Relaxed point defects in BC18OF15 (P-1)

Each is one defect in a periodic cell, named by the atoms that it adds and removes. Nearby atoms may have rearranged, and its site needn't be the most stable one. Unless it was free, the lattice is the bulk crystal's, which may come from another functional.

C in place of one F atom (B4C73F59O4, charge +1), loosely relaxed in r2SCAN+rVV10:
140
Lattice="-6.2894 -8.403 0.0253 -6.4402 8.2975 0.1562 -3.0495 1.7008 -15.154" pbc="T T T"
F -4.82 0.639 -15.126
F -14.238 1.665 -14.723
F -12.143 3.32 -14.363
F -5.03 3.301 -14.433
F -11.468 -2.153 -14.012
F -9.854 4.711 -14.021
C -7.211 2.569 -13.922
F -9.127 -3.588 -13.824
F -5.422 -1.708 -13.839
C -13.873 1.981 -13.485
C -5.956 3.004 -13.52
F -9.387 1.91 -13.412
C -12.797 2.839 -13.31
C -9.696 5.802 -13.287
C -10.49 -1.749 -13.187
C -10.679 6.759 -13.152
C -9.311 -2.479 -13.093
C -8.162 2.261 -12.965
F -7.475 5.244 -12.795
C -3.931 -0.321 -12.579
F -11.76 0.14 -12.566
C -8.498 6.041 -12.637
F -4.942 0.556 -12.488
C -8.939 8.571 -12.453
C -10.645 -0.595 -12.433
C -14.501 1.408 -12.381
C -8.315 -2.051 -12.233
C -5.674 3.124 -12.165
F -7.177 -2.758 -12.11
C -12.374 3.134 -12.021
F -4.439 3.491 -11.77
F -11.303 3.914 -11.84
C -8.335 7.192 -11.819
C -9.654 -0.156 -11.563
C -7.918 2.356 -11.593
C -8.492 -0.91 -11.473
C -6.644 2.801 -11.232
F -7.167 7.293 -11.187
C -9.434 7.978 -11.21
C -14.171 1.833 -11.056
C -13.079 2.665 -10.917
O -9.863 0.92 -10.765
F -7.525 -0.533 -10.621
B -8.993 1.958 -10.535
O -3.042 0.276 -10.167
B -2.365 1.511 -10.059
F -8.826 4.856 -10.091
F -8.624 -3.964 -9.98
F -6.306 2.9 -9.935
F -12.639 3.039 -9.712
F -5.517 -2.482 -9.584
F -5.707 5.717 -9.51
F -12.077 0.047 -9.267
F -5.551 0.232 -9.284
C -9.225 2.689 -9.181
C -9.163 4.072 -9.03
C -8.998 -4.619 -8.86
C -9.001 -6.018 -8.815
C -5.907 -1.942 -8.419
C -5.917 -0.563 -8.268
C -6.056 6.292 -8.349
C -12.361 -0.728 -8.205
F -9.611 0.627 -8.053
C -9.584 1.974 -8.035
F -9.395 -2.491 -7.897
C -9.397 -3.832 -7.795
C -9.463 4.723 -7.846
F -9.428 6.065 -7.774
C -3.153 1.817 -7.643
F -6.273 -4.091 -7.477
F -3.174 0.481 -7.501
C -6.283 -2.751 -7.353
F -6.382 4.164 -7.357
C -6.389 5.506 -7.254
C -6.283 -0.014 -7.053
C -12.656 -0.154 -6.981
F -6.299 1.333 -6.98
F -12.679 1.194 -6.933
C -9.889 2.586 -6.832
C -9.828 3.97 -6.735
C -9.808 -4.446 -6.619
C -3.551 2.573 -6.559
C -6.653 -2.165 -6.154
C -6.709 6.119 -6.053
C -6.641 -0.788 -5.952
C -6.672 7.499 -5.872
F -10.265 1.86 -5.777
F -10.205 -3.718 -5.574
F -10.151 4.571 -5.587
F -3.982 1.987 -5.444
F -9.529 -1.047 -5.23
F -3.13 -1 -5.239
F -7.002 -2.997 -5.149
F -7.035 5.306 -5.025
B -6.869 -0.126 -4.56
F -8.002 -6.041 -4.42
B -13.131 -0.232 -4.446
O -5.982 0.886 -4.296
F -8.282 2.365 -4.296
O -12.195 0.74 -4.175
C -9.181 -1.085 -3.93
C -2.761 -0.999 -3.948
C -1.483 -0.562 -3.589
C -5.915 -6.532 -3.454
C -7.069 -5.759 -3.494
C -7.933 -0.599 -3.53
F -11.277 -2.108 -3.445
F -4.902 -1.889 -3.418
C -6.146 1.897 -3.416
C -7.317 2.645 -3.405
C -10.094 -1.609 -3.034
C -3.696 -1.438 -3.023
F -8.413 -3.999 -2.687
C -7.274 -4.705 -2.624
F -3.964 1.582 -2.564
C -5.12 2.262 -2.549
C -7.497 3.686 -2.515
F -8.639 4.389 -2.528
C -11.364 2.123 -2.386
F -10.227 1.414 -2.307
C -7.669 -0.641 -2.161
C -1.199 -0.599 -2.225
C -5.112 -5.109 -1.671
C -6.292 -4.377 -1.704
C -9.778 -1.649 -1.685
C -3.365 -1.447 -1.676
F -6.478 -0.228 -1.68
F -12.7 -0.371 -1.599
C -5.297 3.287 -1.632
C -6.487 4.002 -1.623
C -2.109 -1.02 -1.278
C -8.569 -1.142 -1.241
F -6.487 -3.359 -0.852
F -4.16 -4.803 -0.774
F -10.623 -2.21 -0.818
F -4.227 -1.902 -0.765
F -4.342 3.547 -0.721
F -6.685 4.994 -0.729
F -4.451 0.784 -0.071
F -8.271 -1.17 0.068

C in place of one F atom (B4C73F59O4, charge +3), loosely relaxed in r2SCAN+rVV10:
140
Lattice="-6.2894 -8.403 0.0253 -6.4402 8.2975 0.1562 -3.0495 1.7008 -15.154" pbc="T T T"
F -7.683 2.489 -15.075
F -11.221 0.644 -14.995
F -4.877 0.823 -15.01
F -14.029 2.442 -14.865
F -5.334 3.598 -14.316
F -9.438 4.805 -14.257
F -11.419 -2.038 -14.158
F -9.117 -3.527 -14.133
F -11.563 3.135 -14.088
F -11.73 6.255 -14.065
C -7.347 2.506 -13.783
C -13.753 2.517 -13.573
C -6.144 3.075 -13.4
C -9.507 5.831 -13.399
C -9.302 -2.538 -13.256
C -10.468 -1.796 -13.262
C -10.689 6.554 -13.279
F -9.525 -6.146 -13.153
F -9.393 1.55 -13.239
C -12.451 2.855 -13.174
C -8.28 -5.923 -12.778
C -8.21 2.029 -12.806
F -7.249 5.496 -12.76
C -8.394 6.173 -12.648
C -4.336 -0.704 -12.518
F -7.105 -2.851 -12.427
F -11.706 0.003 -12.39
F -5.476 -0.019 -12.378
C -8.293 -2.246 -12.323
C -10.616 -0.758 -12.344
C -5.841 3.171 -12.052
C -12.095 2.918 -11.82
F -4.741 3.844 -11.665
C -8.484 7.215 -11.747
C -9.664 7.928 -11.593
F -10.841 3.227 -11.499
C -8.455 -1.204 -11.414
C -9.611 -0.447 -11.413
C -7.933 2.081 -11.437
C -8.025 -5.751 -11.345
C -6.712 2.666 -11.101
F -7.446 7.518 -10.954
C -13.033 2.678 -10.854
C -8.662 -4.448 -10.722
O -3.313 0.546 -10.746
F -7.482 -0.934 -10.54
O -9.79 0.559 -10.54
B -2.588 1.589 -10.372
B -8.95 1.637 -10.345
F -8.803 4.546 -9.963
F -6.343 2.781 -9.815
F -12.672 2.731 -9.59
F -5.611 -2.796 -9.451
F -5.82 5.683 -9.456
C -8.95 -4.676 -9.373
F -5.422 -0.071 -9.25
F -12.111 0.016 -9.19
C -9.041 -6.069 -9.015
C -9.191 2.399 -9.008
C -9.157 3.792 -8.905
F -9.252 -2.395 -8.722
C -9.314 -3.688 -8.431
C -5.929 -2.177 -8.305
C -6.145 6.261 -8.293
C -5.828 -0.796 -8.203
C -12.421 -0.759 -8.143
F -9.579 0.38 -7.815
C -9.562 1.722 -7.845
C -3.188 1.97 -7.797
C -9.506 4.482 -7.745
F -9.485 5.824 -7.724
F -3.29 0.698 -7.423
F -6.444 -4.26 -7.293
F -6.447 4.137 -7.286
C -9.721 -4.08 -7.169
C -6.353 -2.918 -7.211
C -6.476 5.478 -7.194
C -6.136 -0.178 -6.999
F -6.052 1.166 -6.97
C -12.708 -0.185 -6.911
F -12.706 1.162 -6.86
C -3.549 2.964 -6.876
C -9.903 2.379 -6.664
C -9.879 3.768 -6.614
F -10.042 -3.188 -6.244
C -6.664 -2.262 -6.027
C -6.782 6.093 -5.987
C -6.542 -0.882 -5.867
C -6.735 7.473 -5.801
F -4.041 2.646 -5.701
F -10.269 1.685 -5.589
F -10.226 4.4 -5.492
F -3.138 -1.149 -5.117
F -9.446 -0.981 -5.114
F -7.062 -3.034 -4.998
F -7.085 5.283 -4.955
B -6.735 -0.17 -4.497
F -8.107 -6.086 -4.405
B -6.901 8.145 -4.406
F -8.119 2.265 -4.345
O -5.803 0.822 -4.237
O -12.262 0.74 -4.126
C -2.775 -1.07 -3.831
C -9.092 -1.002 -3.823
C -5.977 -6.498 -3.485
C -7.159 -5.751 -3.517
C -1.51 -0.571 -3.49
C -7.177 2.606 -3.457
C -7.818 -0.567 -3.448
C -5.987 1.872 -3.42
F -4.888 -1.998 -3.282
F -11.234 -1.906 -3.32
C -10.036 -1.453 -2.909
C -3.706 -1.493 -2.887
C -7.344 -4.671 -2.683
F -8.475 -3.966 -2.728
F -8.521 4.375 -2.674
C -4.966 2.301 -2.562
C -7.377 3.691 -2.63
F -3.813 1.629 -2.517
C -11.381 2.221 -2.48
F -10.238 1.533 -2.435
C -7.554 -0.59 -2.081
C -1.243 -0.519 -2.122
C -5.114 -4.99 -1.8
C -6.32 -4.29 -1.811
C -6.36 4.087 -1.766
C -5.152 3.393 -1.732
C -9.727 -1.457 -1.558
F -6.348 -0.22 -1.619
C -3.388 -1.428 -1.538
F -12.777 -0.196 -1.497
C -2.149 -0.931 -1.153
C -8.478 -1.023 -1.143
F -4.145 -4.633 -0.953
F -6.502 -3.252 -0.999
F -6.562 5.128 -0.959
F -4.199 3.755 -0.87
F -10.606 -1.88 -0.652
F -4.24 -1.849 -0.608

C in place of one F atom (B4C73F59O4, charge -1), loosely relaxed in r2SCAN+rVV10:
140
Lattice="-6.2894 -8.403 0.0253 -6.4402 8.2975 0.1562 -3.0495 1.7008 -15.154" pbc="T T T"
F -4.935 0.772 -15.096
F -11.243 0.598 -15.022
F -13.758 2.102 -14.917
F -5.087 3.469 -14.381
F -11.603 3.442 -14.277
F -11.411 -2.115 -14.072
F -9.574 4.785 -14.011
F -9.066 -3.507 -13.875
C -7.225 2.637 -13.871
F -11.897 6.138 -13.849
C -13.515 2.29 -13.597
C -5.982 3.091 -13.465
F -9.362 1.865 -13.377
C -12.39 3.027 -13.276
C -9.599 5.921 -13.273
C -10.476 -1.731 -13.19
C -10.845 6.633 -13.153
C -9.283 -2.436 -13.097
C -8.75 8.881 -12.954
C -8.156 2.261 -12.924
C -8.48 6.366 -12.693
C -4.531 -0.532 -12.587
C -14.25 1.649 -12.616
F -7.367 5.587 -12.632
F -11.836 0.063 -12.501
C -10.691 -0.616 -12.392
F -5.768 0.016 -12.414
C -8.321 -2.04 -12.181
C -3.343 0.181 -12.134
C -5.686 3.168 -12.112
C -8.456 7.694 -12.146
F -7.198 -2.746 -12.023
C -12.055 3.222 -11.944
F -4.489 3.64 -11.721
C -7.905 2.313 -11.552
F -10.91 3.869 -11.614
C -9.709 -0.175 -11.511
C -8.55 -0.929 -11.392
C -14.05 2.023 -11.255
C -6.64 2.781 -11.188
C -12.921 2.767 -10.961
O -3.459 0.863 -10.879
F -7.699 7.68 -10.917
O -9.901 0.912 -10.722
B -8.766 -6.672 -10.463
F -7.649 -0.584 -10.455
B -8.985 1.914 -10.503
F -8.717 -3.782 -9.985
F -8.768 4.798 -9.953
F -6.301 2.855 -9.886
F -12.577 3.027 -9.671
F -5.487 -2.637 -9.465
F -5.728 5.623 -9.481
F -12.022 -0.056 -9.24
F -5.507 0.07 -9.248
C -9.046 -5.956 -9.077
C -9.178 2.612 -9.118
C -9.054 -4.573 -8.941
C -9.127 3.992 -8.938
C -5.892 -2.068 -8.329
C -6.063 6.206 -8.327
C -12.345 -0.813 -8.19
C -5.895 -0.684 -8.219
F -3.075 0.389 -7.958
F -9.536 0.514 -8.044
C -3.108 1.74 -7.96
C -9.532 1.864 -7.996
C -9.415 -3.92 -7.773
F -9.424 -2.57 -7.713
C -9.458 4.602 -7.738
F -9.44 5.943 -7.622
F -6.287 -4.187 -7.327
F -6.393 4.087 -7.311
C -6.293 -2.843 -7.248
C -6.391 5.43 -7.221
C -12.641 -0.232 -6.969
C -6.286 -0.099 -7.03
F -6.32 1.25 -6.998
F -12.649 1.116 -6.929
C -9.858 2.438 -6.781
C -3.48 2.35 -6.774
C -9.779 -4.669 -6.665
C -9.826 3.818 -6.653
C -6.679 -2.22 -6.074
C -6.705 6.052 -6.024
C -6.664 -0.839 -5.909
C -6.668 7.433 -5.851
F -3.851 1.615 -5.714
F -10.223 1.671 -5.745
F -10.161 -4.063 -5.528
F -10.175 4.391 -5.491
F -3.104 -1.116 -5.239
F -7.048 -3.026 -5.051
F -9.548 -1.151 -5.137
F -7.032 5.247 -4.987
B -6.886 -0.147 -4.532
B -6.86 8.121 -4.463
F -8.084 -6.072 -4.399
O -6.006 0.882 -4.299
F -8.317 2.346 -4.252
O -12.243 0.725 -4.189
C -2.762 -1.054 -3.938
C -9.182 -1.119 -3.84
C -1.494 -0.598 -3.569
C -5.967 -6.542 -3.477
C -7.13 -5.782 -3.497
C -7.93 -0.613 -3.479
F -4.912 -1.926 -3.418
C -6.159 1.9 -3.419
C -7.334 2.638 -3.381
F -11.278 -2.1 -3.303
C -3.713 -1.453 -3.016
C -10.087 -1.596 -2.912
F -8.449 -4.005 -2.687
C -7.315 -4.72 -2.633
F -3.96 1.608 -2.606
C -5.12 2.286 -2.578
C -7.497 3.69 -2.503
F -8.641 4.393 -2.515
F -10.253 1.431 -2.397
C -11.398 2.127 -2.436
C -1.241 -0.57 -2.194
C -7.65 -0.62 -2.113
C -5.13 -5.105 -1.72
C -6.314 -4.379 -1.739
C -3.414 -1.406 -1.663
F -6.446 -0.203 -1.667
C -5.274 3.332 -1.68
C -9.76 -1.592 -1.563
F -12.756 -0.309 -1.559
C -6.469 4.041 -1.644
C -8.531 -1.093 -1.16
C -2.172 -0.953 -1.246
F -4.162 -4.786 -0.855
F -6.491 -3.339 -0.912
F -4.297 -1.826 -0.759
F -4.278 3.633 -0.837
F -6.642 5.066 -0.803
F -10.602 -2.09 -0.668
F -4.466 0.887 -0.028

C in place of one F atom (B4C73F59O4, charge +2, atomic moments summing to 0.7 μB), loosely relaxed in r2SCAN+rVV10:
140
Lattice="-6.2894 -8.403 0.0253 -6.4402 8.2975 0.1562 -3.0495 1.7008 -15.154" pbc="T T T"
F -7.657 2.509 -15.075
F -11.232 0.654 -14.995
F -4.878 0.795 -15.007
F -14.024 2.442 -14.865
F -5.3 3.588 -14.304
F -9.433 4.779 -14.226
F -9.13 -3.515 -14.144
F -11.444 -2.04 -14.146
F -11.567 3.155 -14.086
F -11.722 6.241 -14.068
C -7.327 2.521 -13.779
C -13.751 2.518 -13.571
C -6.12 3.074 -13.389
C -9.508 5.813 -13.378
C -9.305 -2.512 -13.274
C -10.48 -1.778 -13.263
F -9.396 1.603 -13.251
C -10.688 6.542 -13.272
C -12.451 2.865 -13.169
F -9.51 -6.165 -13.141
C -8.264 -5.932 -12.762
C -8.202 2.056 -12.813
F -7.268 5.465 -12.706
C -8.405 6.157 -12.615
C -4.339 -0.711 -12.518
F -7.118 -2.854 -12.435
C -8.287 -2.2 -12.372
C -10.629 -0.743 -12.351
F -11.735 0.01 -12.379
F -5.479 -0.021 -12.397
C -5.818 3.161 -12.04
C -12.088 2.928 -11.819
C -8.497 7.204 -11.722
F -4.705 3.816 -11.647
C -9.674 7.924 -11.583
C -8.45 -1.171 -11.458
F -10.838 3.256 -11.5
C -9.615 -0.421 -11.442
C -7.922 2.096 -11.444
C -8.015 -5.777 -11.329
C -6.696 2.663 -11.097
C -13.024 2.668 -10.852
F -7.469 7.504 -10.916
C -8.633 -4.476 -10.699
O -3.327 0.544 -10.741
F -7.473 -0.898 -10.583
O -9.79 0.58 -10.556
B -2.582 1.578 -10.364
B -8.946 1.654 -10.355
F -8.788 4.555 -9.995
F -6.327 2.763 -9.806
F -12.66 2.715 -9.585
F -5.64 -2.793 -9.46
F -5.798 5.696 -9.455
C -8.933 -4.691 -9.348
F -5.427 -0.071 -9.26
F -12.134 0.03 -9.186
C -9.039 -6.081 -9.006
C -9.186 2.418 -9.019
C -9.144 3.811 -8.923
F -9.223 -2.407 -8.708
C -9.289 -3.7 -8.411
C -5.948 -2.173 -8.31
C -6.136 6.268 -8.29
C -5.838 -0.794 -8.211
C -12.437 -0.752 -8.138
C -9.566 1.752 -7.851
F -9.592 0.405 -7.821
C -3.189 1.957 -7.786
C -9.488 4.506 -7.774
F -9.469 5.852 -7.754
F -3.3 0.683 -7.413
F -6.464 -4.258 -7.299
F -6.4 4.133 -7.293
C -9.705 -4.1 -7.154
C -6.367 -2.915 -7.213
C -6.453 5.476 -7.194
C -6.138 -0.182 -7.006
F -6.05 1.164 -6.978
C -12.74 -0.186 -6.912
F -12.768 1.163 -6.854
C -3.545 2.945 -6.858
C -9.905 2.405 -6.677
C -9.866 3.793 -6.643
F -10.023 -3.208 -6.227
C -6.666 -2.258 -6.031
C -6.768 6.085 -5.99
C -6.541 -0.879 -5.868
C -6.751 7.464 -5.803
F -4.044 2.628 -5.683
F -10.288 1.721 -5.596
F -10.21 4.435 -5.523
F -3.156 -1.129 -5.129
F -9.432 -0.969 -5.133
F -7.065 -3.029 -4.999
F -7.052 5.267 -4.956
B -6.73 -0.162 -4.497
F -8.122 -6.088 -4.398
F -8.116 2.282 -4.356
B -6.916 8.136 -4.405
O -5.801 0.833 -4.252
O -12.279 0.732 -4.141
C -2.789 -1.069 -3.836
C -9.085 -0.998 -3.836
C -5.992 -6.508 -3.486
C -7.17 -5.758 -3.51
C -1.524 -0.58 -3.489
C -7.174 2.613 -3.46
C -7.815 -0.56 -3.45
C -5.988 1.879 -3.422
F -4.902 -1.992 -3.281
F -11.222 -1.922 -3.346
C -10.027 -1.457 -2.93
C -3.711 -1.494 -2.893
C -7.352 -4.678 -2.672
F -8.487 -3.973 -2.717
F -8.517 4.378 -2.665
C -4.971 2.296 -2.555
C -7.373 3.688 -2.62
F -3.82 1.614 -2.508
C -11.397 2.208 -2.483
F -10.25 1.519 -2.44
C -7.552 -0.582 -2.081
C -1.249 -0.535 -2.121
C -5.128 -5.004 -1.801
C -6.33 -4.298 -1.804
C -5.159 3.377 -1.711
C -6.364 4.075 -1.744
C -9.721 -1.459 -1.577
F -6.346 -0.209 -1.613
C -3.39 -1.436 -1.544
F -12.772 -0.227 -1.499
C -8.479 -1.017 -1.151
C -2.151 -0.946 -1.157
F -4.151 -4.651 -0.956
F -6.507 -3.258 -0.987
F -6.57 5.109 -0.924
F -4.21 3.722 -0.834
F -10.603 -1.893 -0.676
F -4.244 -1.862 -0.615

O in place of one B atom (B3C72F60O5, charge +1), loosely relaxed in r2SCAN+rVV10:
140
Lattice="-6.2894 -8.403 0.0253 -6.4402 8.2975 0.1562 -3.0495 1.7008 -15.154" pbc="T T T"
F -4.796 0.802 -15.094
F -7.487 2.596 -15.079
F -11.276 0.733 -14.854
F -13.983 2.498 -14.858
F -11.661 6.075 -14.568
F -11.491 3.428 -14.303
F -9.279 -3.414 -14.155
F -5.075 3.463 -14.245
F -9.267 4.844 -14.221
F -11.682 -2.061 -14.011
C -7.203 2.597 -13.767
C -13.577 2.611 -13.589
C -10.869 6.439 -13.567
C -9.611 5.818 -13.413
C -9.449 -2.397 -13.3
F -9.341 1.806 -13.306
C -12.309 3.089 -13.302
C -5.965 3.054 -13.342
C -10.661 -1.721 -13.211
F -9.19 -6.545 -13.016
F -5.941 -0.26 -12.95
C -4.784 -0.878 -12.848
C -8.135 2.188 -12.833
C -14.426 2.258 -12.553
F -7.237 -2.702 -12.522
C -8.397 -2.022 -12.48
C -8.696 6.187 -12.404
C -10.803 -0.67 -12.315
F -11.975 -0.015 -12.256
F -7.536 5.543 -12.335
C -5.68 3.107 -11.984
C -11.906 3.229 -11.982
C -3.892 -0.44 -11.766
F -10.677 3.717 -11.707
C -8.551 -0.98 -11.587
F -4.498 3.594 -11.564
C -9.739 -0.257 -11.513
C -7.894 2.208 -11.457
C -9.04 7.161 -11.517
C -14.036 2.397 -11.22
C -6.637 2.688 -11.073
O -4.206 0.474 -11.014
C -12.758 2.88 -10.95
F -7.545 -0.681 -10.748
O -9.877 0.772 -10.643
F -8.218 7.51 -10.552
O -8.416 -6.406 -10.409
B -8.971 1.783 -10.409
F -8.485 -3.555 -10.094
F -8.77 4.665 -9.922
F -6.311 2.759 -9.773
F -12.343 2.973 -9.681
F -5.617 -2.569 -9.455
F -5.829 5.594 -9.512
C -8.76 -5.763 -9.264
F -12.202 -0.093 -9.315
C -8.852 -4.381 -9.099
F -5.748 0.141 -9.149
C -9.182 2.494 -9.038
C -9.127 3.877 -8.879
C -5.97 -2.042 -8.274
F -2.798 0.487 -8.343
C -6.119 6.179 -8.342
C -12.431 -0.839 -8.225
C -2.881 1.819 -8.232
C -6.014 -0.663 -8.12
C -9.318 -3.831 -7.915
F -9.583 0.427 -7.925
C -9.545 1.775 -7.899
F -9.402 -2.497 -7.784
C -9.453 4.521 -7.698
F -9.441 5.866 -7.624
F -6.248 -4.199 -7.324
F -6.353 4.068 -7.29
C -6.278 -2.86 -7.195
C -6.383 5.41 -7.216
C -3.361 2.363 -7.055
C -12.686 -0.243 -7.001
F -12.713 1.106 -6.983
C -9.716 -4.658 -6.869
C -6.328 -0.121 -6.887
F -6.397 1.222 -6.818
C -9.847 2.379 -6.691
C -9.808 3.762 -6.59
F -3.76 1.56 -6.065
C -6.604 -2.277 -5.979
C -6.675 6.045 -6.019
C -6.668 7.431 -5.868
C -6.607 -0.902 -5.771
F -10.175 -4.133 -5.73
F -10.2 1.641 -5.635
F -10.139 4.357 -5.438
F -3.122 -1.143 -5.196
F -6.893 -3.112 -4.962
F -9.435 -1.205 -4.997
F -6.952 5.253 -4.96
B -6.872 8.14 -4.493
F -8.17 -6.062 -4.447
B -6.777 -0.226 -4.38
O -12.295 0.779 -4.246
O -5.843 0.77 -4.159
F -8.145 2.238 -4.233
C -2.75 -1.069 -3.906
C -9.102 -1.113 -3.697
C -7.214 -5.749 -3.556
C -1.481 -0.584 -3.575
C -6.032 -6.484 -3.55
C -5.993 1.841 -3.357
C -7.176 2.584 -3.375
F -4.872 -1.968 -3.321
C -7.843 -0.629 -3.325
F -11.241 -2.003 -3.186
C -3.671 -1.478 -2.955
F -8.546 -3.982 -2.752
C -10.054 -1.514 -2.775
C -7.405 -4.683 -2.698
C -7.349 3.683 -2.559
F -8.489 4.382 -2.599
F -10.303 1.527 -2.489
F -3.795 1.597 -2.514
C -11.453 2.215 -2.529
C -4.948 2.276 -2.542
C -1.196 -0.536 -2.21
C -7.596 -0.579 -1.952
C -5.192 -5.012 -1.826
C -6.391 -4.308 -1.829
C -5.108 3.38 -1.722
C -6.311 4.08 -1.729
C -3.34 -1.413 -1.609
F -12.715 -0.235 -1.593
F -6.393 -0.178 -1.493
C -9.758 -1.448 -1.421
C -2.093 -0.935 -1.239
F -4.218 -4.67 -0.972
F -6.567 -3.263 -1.007
C -8.52 -0.981 -1.009
F -4.131 3.749 -0.884
F -6.476 5.137 -0.919
F -4.196 -1.825 -0.673
F -10.634 -1.851 -0.5

O in place of one B atom (B3C72F60O5, charge -1), loosely relaxed in r2SCAN+rVV10:
140
Lattice="-6.2894 -8.403 0.0253 -6.4402 8.2975 0.1562 -3.0495 1.7008 -15.154" pbc="T T T"
F -4.789 0.904 -15.112
F -7.466 2.609 -15.053
F -13.884 2.608 -14.851
F -11.286 0.738 -14.817
F -11.592 6.089 -14.628
F -11.372 3.414 -14.251
F -9.121 4.869 -14.269
F -9.239 -3.395 -14.204
F -5.087 3.553 -14.22
F -11.624 -2.023 -14.048
C -7.182 2.614 -13.738
C -13.494 2.674 -13.565
C -10.8 6.44 -13.577
C -9.556 5.843 -13.42
C -9.404 -2.397 -13.32
F -9.288 1.74 -13.282
C -12.212 3.096 -13.261
C -5.959 3.106 -13.312
C -10.609 -1.712 -13.227
F -9.164 -6.383 -13.064
F -6.001 -0.312 -13.08
C -4.779 -0.879 -12.858
C -8.093 2.163 -12.809
C -14.384 2.329 -12.56
F -7.216 -2.765 -12.527
C -8.354 -2.06 -12.486
C -8.763 6.253 -12.36
C -10.747 -0.678 -12.311
F -11.904 -0.001 -12.249
F -7.554 5.656 -12.175
C -5.662 3.149 -11.961
C -11.823 3.186 -11.934
C -3.996 -0.363 -11.779
C -8.499 -1.029 -11.577
F -10.584 3.602 -11.613
C -9.679 -0.3 -11.501
F -4.496 3.677 -11.547
C -9.19 7.237 -11.491
C -7.842 2.181 -11.435
C -13.994 2.406 -11.222
O -4.377 0.603 -11.054
C -6.599 2.692 -11.052
C -12.703 2.83 -10.926
F -7.502 -0.752 -10.726
O -9.809 0.72 -10.613
F -8.354 7.549 -10.461
O -8.381 -6.414 -10.428
B -8.909 1.74 -10.394
F -8.446 -3.565 -10.096
F -8.71 4.616 -9.858
F -6.277 2.77 -9.749
F -12.295 2.879 -9.644
F -5.823 5.618 -9.541
F -5.656 -2.554 -9.433
C -8.779 -5.78 -9.299
F -12.204 -0.072 -9.338
C -8.853 -4.401 -9.118
F -5.839 0.176 -9.085
C -9.137 2.442 -9.011
C -9.098 3.825 -8.844
F -2.856 0.481 -8.353
C -6.137 6.198 -8.381
C -5.999 -2.034 -8.252
C -12.457 -0.82 -8.26
C -2.93 1.814 -8.273
C -6.072 -0.656 -8.082
C -9.332 -3.851 -7.937
F -9.554 0.37 -7.908
C -9.521 1.721 -7.882
F -9.39 -2.509 -7.809
C -9.461 4.461 -7.666
F -9.464 5.805 -7.58
F -6.231 -4.207 -7.325
F -6.373 4.085 -7.329
C -6.408 5.428 -7.257
C -6.28 -2.868 -7.176
C -3.417 2.36 -7.096
C -12.725 -0.235 -7.035
F -12.75 1.115 -7.006
C -9.755 -4.667 -6.902
C -6.379 -0.148 -6.835
F -6.487 1.195 -6.74
C -9.851 2.312 -6.676
C -9.828 3.693 -6.571
F -3.828 1.548 -6.108
C -6.708 6.055 -6.061
C -6.592 -2.311 -5.95
C -6.713 7.438 -5.902
F -10.22 -4.135 -5.756
C -6.617 -0.942 -5.72
F -10.214 1.566 -5.625
F -10.185 4.278 -5.418
F -3.154 -1.208 -5.193
F -9.436 -1.22 -4.96
F -6.98 5.257 -5.002
F -6.847 -3.165 -4.932
F -8.221 -6.061 -4.467
B -6.914 8.14 -4.523
B -6.766 -0.267 -4.33
O -12.34 0.785 -4.292
F -8.147 2.163 -4.235
O -5.828 0.72 -4.12
C -2.769 -1.097 -3.907
C -9.105 -1.121 -3.658
C -6.072 -6.478 -3.591
C -7.254 -5.75 -3.585
C -1.506 -0.589 -3.593
C -7.176 2.542 -3.382
F -4.868 -2.02 -3.288
C -7.842 -0.657 -3.281
C -5.995 1.811 -3.334
F -11.256 -1.962 -3.156
C -3.671 -1.499 -2.939
F -8.568 -3.969 -2.789
C -7.433 -4.681 -2.728
C -10.064 -1.493 -2.735
F -8.498 4.363 -2.688
F -10.334 1.533 -2.553
C -11.485 2.223 -2.586
C -7.35 3.674 -2.61
F -3.793 1.614 -2.486
C -4.96 2.281 -2.532
C -1.215 -0.505 -2.23
C -5.212 -4.999 -1.885
C -6.412 -4.302 -1.875
C -7.596 -0.596 -1.91
C -5.122 3.419 -1.76
C -6.322 4.116 -1.797
C -3.337 -1.4 -1.595
F -12.734 -0.183 -1.629
F -6.387 -0.214 -1.455
C -9.779 -1.42 -1.378
C -2.097 -0.889 -1.24
F -4.222 -4.641 -1.061
F -6.576 -3.247 -1.061
F -6.489 5.219 -1.061
C -8.531 -0.976 -0.969
F -4.133 3.832 -0.958
F -4.191 -1.806 -0.66
F -10.667 -1.787 -0.46
